Relaxed structures: P63/mmc Er(0001) on Fddd TiSi2(001)

7 cells of Er(0001) on 4 of TiSi2(001), with [5-4-10] along [110]; the film is strained by +1.2% and +0.6% in the plane and −0.7% along its normal. The learned potential PET-MAD placed the film on the substrate, for up to three pairs of terminations. DFT then relaxed up to 6 Å on each side of the interface, with the rest of the substrate held and the rest of the film rigid, and the same atoms of each slab alone.

The interface (Er35Si48Ti24), relaxed in r2SCAN+rVV10:
107
Lattice="9.513 0 0 4.7149 8.2623 0 0 0 38.4" pbc="T T F"
Ti 7.11 4.13 6.929
Ti 11.866 4.13 6.929
Ti 9.467 8.261 6.929
Ti 14.224 8.261 6.929
Si 2.381 1.488 6.951
Si 7.138 1.488 6.951
Si 4.732 2.642 6.953
Si 9.489 2.642 6.953
Si 4.739 5.619 6.951
Si 9.495 5.619 6.951
Si 7.09 6.773 6.953
Si 11.846 6.773 6.953
Ti 2.377 -0.001 9.032
Ti 7.134 -0.001 9.032
Ti 4.735 4.131 9.032
Ti 9.491 4.131 9.032
Si 4.777 1.376 9.06
Si 9.534 1.376 9.06
Si 2.334 2.752 9.059
Si 7.091 2.752 9.059
Si 7.135 5.507 9.06
Si 11.891 5.507 9.06
Si 4.692 6.883 9.059
Si 9.448 6.883 9.059
Si 1.158 0.661 11.165
Si 5.915 0.661 11.165
Ti 3.556 2.065 11.167
Ti 8.313 2.065 11.167
Si 5.951 3.47 11.164
Si 10.708 3.47 11.164
Si 3.515 4.792 11.165
Si 8.272 4.792 11.165
Ti 5.913 6.197 11.167
Ti 10.67 6.197 11.167
Si 8.309 7.601 11.164
Si 13.065 7.601 11.164
Si 3.495 0.687 13.255
Si 8.293 0.663 13.309
Ti 5.946 2.055 13.277
Ti 10.669 2.075 13.29
Si 3.579 3.467 13.28
Si 8.331 3.471 13.34
Si 5.899 4.789 13.337
Si 10.647 4.794 13.28
Ti 3.554 6.188 13.289
Ti 8.28 6.207 13.277
Si 5.928 7.601 13.308
Si 10.731 7.577 13.256
Ti 4.754 0.004 15.26
Si 2.396 1.442 15.417
Si 4.733 2.816 15.358
Ti 11.872 4.137 15.419
Si 9.495 5.446 15.358
Si 11.827 6.829 15.419
Ti 9.512 0.006 15.472
Si 7.155 1.408 15.46
Si 9.455 2.684 15.482
Si 4.778 5.582 15.471
Si 7.071 6.861 15.455
Ti 7.115 4.135 15.567
Si 4.763 1.391 17.271
Si 9.501 6.87 17.267
Ti 2.511 0.078 17.491
Ti 9.417 4.081 17.542
Ti 4.784 4.182 17.527
Ti 11.763 8.183 17.503
Si 2.499 2.803 17.648
Si 11.711 5.454 17.672
Si 4.629 6.943 17.724
Si 9.596 1.277 17.792
Si 6.875 2.506 17.889
Si 7.358 5.792 17.865
Er 4.455 1.891 19.902
Er 9.751 6.429 19.909
Er 7.879 0.887 20.129
Er 10.636 2.865 20.094
Er 3.605 5.452 20.116
Er 6.221 7.548 20.054
Er 7.043 4.18 20.236
Er 8.374 8.136 22.787
Er 9.802 1.011 22.909
Er 6.393 2.206 22.939
Er 3.038 3.405 22.907
Er 9.152 4.577 22.883
Er 11.774 6.957 22.9
Er 5.702 5.779 22.954
Er 7.774 0.648 25.633
Er 4.371 1.829 25.633
Er 10.48 3.009 25.633
Er 7.077 4.189 25.633
Er 3.674 5.37 25.633
Er 9.783 6.55 25.633
Er 6.38 7.73 25.633
Er 9.81 1.041 28.501
Er 6.407 2.221 28.501
Er 3.003 3.402 28.501
Er 9.113 4.582 28.501
Er 5.71 5.762 28.501
Er 11.819 6.943 28.501
Er 8.416 8.123 28.501
Er 7.761 0.656 31.253
Er 4.357 1.837 31.253
Er 10.467 3.017 31.253
Er 7.064 4.197 31.253
Er 3.66 5.378 31.253
Er 9.77 6.558 31.253
Er 6.366 7.739 31.253

The strained slab of P63/mmc Er(0001) alone (Er35), relaxed in r2SCAN+rVV10:
35
Lattice="9.513 0 0 4.7149 8.2623 0 0 0 25.6" pbc="T T F"
Er 7.77 0.66 7.346
Er 4.367 1.84 7.347
Er 10.477 3.021 7.347
Er 7.074 4.201 7.349
Er 3.67 5.382 7.348
Er 9.78 6.562 7.345
Er 6.376 7.742 7.346
Er 9.812 1.038 10.041
Er 6.408 2.218 10.042
Er 3.005 3.398 10.042
Er 9.115 4.579 10.042
Er 5.711 5.76 10.042
Er 11.82 6.94 10.042
Er 8.417 8.12 10.041
Er 7.776 0.654 12.81
Er 4.372 1.834 12.81
Er 10.482 3.014 12.81
Er 7.078 4.195 12.81
Er 3.675 5.375 12.81
Er 9.784 6.555 12.81
Er 6.381 7.736 12.81
Er 9.812 1.047 15.678
Er 6.408 2.227 15.678
Er 3.005 3.407 15.678
Er 9.114 4.588 15.678
Er 5.711 5.768 15.678
Er 11.82 6.948 15.678
Er 8.417 8.129 15.678
Er 7.762 0.662 18.43
Er 4.359 1.842 18.43
Er 10.468 3.023 18.43
Er 7.065 4.203 18.43
Er 3.661 5.383 18.43
Er 9.771 6.564 18.43
Er 6.367 7.744 18.43
